Relaxed surfaces of Ti4CoN2 (Cmcm)

Miller indices refer to the conventional cell with roughly a = 3.0 Å, b = 10.2 Å, c = 10.8 Å. A slab's termination, or an adsorbate's site, needn't be the most stable one. Unless it was free, the lattice is the bulk crystal's, which may come from another functional.

A (013) slab (16 Co, 32 N and 64 Ti atoms, net moment 6.7 μB), relaxed in r2SCAN with the first 41 atoms held:
112
Lattice="3.0018 0 0 0 32.3021 0 0 0 28.0693" pbc="T T F"
N 0 15.077 11.689
Ti 1.501 21.146 11.659
Ti 0 6.368 12.143
N 1.501 12.438 12.113
Co 0 22.889 12.274
Ti 0 18.775 12.417
Ti 0 2.951 12.533
N 1.501 1.5 12.597
Ti 0 0 12.745
Ti 1.501 16.151 12.745
N 1.501 30.803 12.894
Ti 0 29.352 12.958
Ti 0 13.527 13.073
Co 0 9.413 13.217
Ti 0 25.934 13.348
N 1.501 19.864 13.378
Ti 1.501 11.156 13.832
N 0 17.226 13.802
Co 1.501 27.677 13.963
Ti 1.501 23.563 14.107
Ti 1.501 7.738 14.222
N 0 6.287 14.286
Ti 1.501 4.788 14.434
Ti 0 20.939 14.434
Ti 1.501 1.837 14.647
N 0 3.288 14.583
Ti 1.501 18.315 14.762
Co 1.501 14.201 14.906
Ti 1.501 30.722 15.037
N 0 24.652 15.067
Ti 0 15.944 15.521
N 1.501 22.013 15.491
Co 0 0.163 15.652
Ti 0 28.35 15.796
Ti 0 12.526 15.911
N 1.501 11.075 15.975
Ti 0 9.575 16.124
Ti 1.501 25.727 16.124
Ti 0 6.625 16.336
N 1.501 8.076 16.272
Ti 0 23.103 16.452
Ti 1.501 4.429 7.454
N 0 19.423 7.525
Ti 1.501 20.755 7.481
N 0 16.481 7.796
Ti 1.501 15.108 7.899
Ti 1.501 17.952 7.907
Co 1.501 27.342 7.882
Ti 1.501 31.172 7.932
Ti 0 1.724 7.97
N 0 5.488 8.301
Ti 1.501 11.671 8.418
N 1.501 2.803 8.76
Co 0 13.356 8.871
Ti 0 28.884 8.9
Ti 0 9.24 9.031
Ti 0 25.685 9.111
N 1.501 24.244 9.207
Ti 1.501 6.49 9.428
Ti 0 22.776 9.433
N 1.501 21.272 9.494
Co 0 32.012 9.475
Ti 0 19.832 9.614
Ti 0 3.92 9.728
N 1.501 10.273 9.962
Ti 0 16.341 9.996
N 0 7.646 10.383
Ti 1.501 1.547 10.504
Co 1.501 18.113 10.582
Ti 1.501 13.978 10.712
Ti 1.501 30.469 10.818
N 0 29.01 10.948
Ti 0 11.345 11.068
Ti 1.501 27.498 11.126
N 0 26.019 11.181
Ti 1.501 8.731 11.344
Ti 1.501 24.582 11.271
Co 1.501 4.631 11.547
Co 0 18.985 16.608
Ti 0 3.227 16.742
N 1.501 29.431 16.728
Ti 1.501 20.754 17.186
N 0 26.806 17.168
Co 1.501 4.963 17.406
Ti 1.501 0.813 17.487
Ti 1.501 17.284 17.567
N 0 15.848 17.676
Ti 1.501 14.369 17.776
Ti 0 30.526 17.755
N 0 12.869 17.923
Ti 1.501 11.374 18.047
Ti 1.501 27.901 18.153
Co 1.501 23.765 18.316
Ti 1.501 8.173 18.411
N 0 1.844 18.455
Ti 0 25.51 18.8
N 1.501 31.571 18.86
Ti 0 19.131 19.29
Ti 0 22.004 19.269
Co 0 9.999 19.377
N 1.501 20.615 19.38
Ti 1.501 3.077 19.498
Ti 0 5.701 19.526
N 1.501 17.669 19.625
N 1.501 6.855 19.748
Ti 0 16.247 19.717
Ti 0 0.266 19.802
Ti 0 12.869 19.959
Co 0 28.2 20.09
N 0 3.95 20.28
Ti 1.501 30.064 20.312
Co 1.501 14.5 20.778

A (111) slab (16 Co, 32 N and 64 Ti atoms), relaxed in r2SCAN:
112
Lattice="10.5884 0 0 0.851 11.1261 0 0 0 25.8226" pbc="T T F"
Ti 10.541 0.119 7.617
Ti 2.47 4.336 7.743
Ti 7.825 4.407 7.735
Ti 8.876 9.625 7.949
Ti 3.567 9.851 7.928
N 1.586 6.035 7.96
N 6.877 6.063 7.989
Ti 1.154 8.014 8.241
Co 0.968 2.568 8.337
Co 6.364 2.796 8.344
Ti 6.462 8.016 8.293
N 8.846 0.313 8.499
N 3.53 0.308 8.638
Ti 5.329 5.208 8.903
Ti 10.617 5.256 8.931
N 7.145 9.939 8.91
N 1.775 10.054 8.881
Ti 4.095 2.213 9.167
Ti 9.381 2.282 9.214
Co 9.598 7.864 9.199
Co 4.274 7.962 9.154
N 3.523 4.316 9.49
N 8.834 4.339 9.507
Ti 7.144 0.533 9.636
Ti 1.821 0.641 9.72
Ti 2.648 6.182 9.801
Ti 7.926 6.174 9.837
Ti 5.354 10.363 10.091
Ti 10.615 10.335 10.163
Ti 1.839 3.498 10.469
Ti 7.117 3.493 10.463
Ti 7.945 8.996 10.614
Ti 2.616 9.068 10.551
N 0.882 5.346 10.713
N 6.165 5.346 10.709
Ti 5.568 7.388 11.03
Co 0.191 1.784 11.115
Co 5.498 1.755 11.053
Ti 10.888 7.378 11.05
N 3.574 10.738 11.319
N 8.853 10.734 11.298
Ti 4.417 4.426 11.526
Ti 9.714 4.43 11.545
N 6.192 9.29 11.728
N 0.899 9.292 11.753
Co 3.36 7.125 11.92
Co 8.654 7.116 11.944
Ti 3.335 1.53 11.988
Ti 8.608 1.527 11.996
N 2.702 3.552 12.366
N 7.993 3.556 12.377
Ti 7.136 10.985 12.446
Ti 1.842 10.985 12.469
Ti 1.756 5.392 12.583
Ti 7.041 5.39 12.583
Ti 4.439 9.635 12.911
Ti 9.741 9.638 12.912
Ti 0.985 2.755 13.24
Ti 6.288 2.757 13.241
N 5.336 4.591 13.446
Ti 1.75 8.288 13.354
Ti 7.045 8.287 13.377
N 10.628 4.595 13.457
Ti 4.721 6.62 13.827
Ti 9.994 6.616 13.835
Co 4.676 1.031 13.879
Co 9.969 1.022 13.903
N 2.693 9.981 14.07
N 7.989 9.983 14.095
Ti 3.615 3.717 14.278
Ti 8.912 3.721 14.297
N 5.328 8.539 14.525
N 10.606 8.535 14.504
Co 2.55 6.362 14.708
Ti 2.441 0.769 14.772
Ti 7.761 0.759 14.793
Co 7.832 6.392 14.77
N 1.859 2.801 15.11
N 7.164 2.801 15.114
Ti 6.235 10.277 15.209
Ti 0.977 10.205 15.272
Ti 0.902 4.648 15.353
Ti 6.212 4.654 15.361
Ti 3.565 8.938 15.661
Ti 8.826 8.91 15.732
Ti 5.403 1.972 15.986
Ti 10.681 1.965 16.022
Ti 0.92 7.506 16.103
Ti 6.186 7.614 16.187
N 4.495 3.808 16.316
N 9.807 3.831 16.332
Co 3.731 0.283 16.623
Ti 3.948 5.864 16.609
Co 9.055 0.185 16.669
Ti 9.235 5.934 16.656
Ti 2.712 2.891 16.892
Ti 8 2.94 16.92
N 1.817 9.219 16.941
N 7.035 9.333 16.914
N 9.8 7.839 17.185
N 4.484 7.833 17.324
Ti 6.868 0.131 17.529
Co 6.965 5.351 17.479
Co 1.771 5.578 17.486
Ti 1.587 0.132 17.581
N 6.452 2.083 17.834
N 1.155 2.111 17.863
Ti 10.614 9.421 17.895
Ti 5.304 9.647 17.874
Ti 5.504 3.739 18.088
Ti 10.858 3.811 18.08
Ti 2.788 8.028 18.206
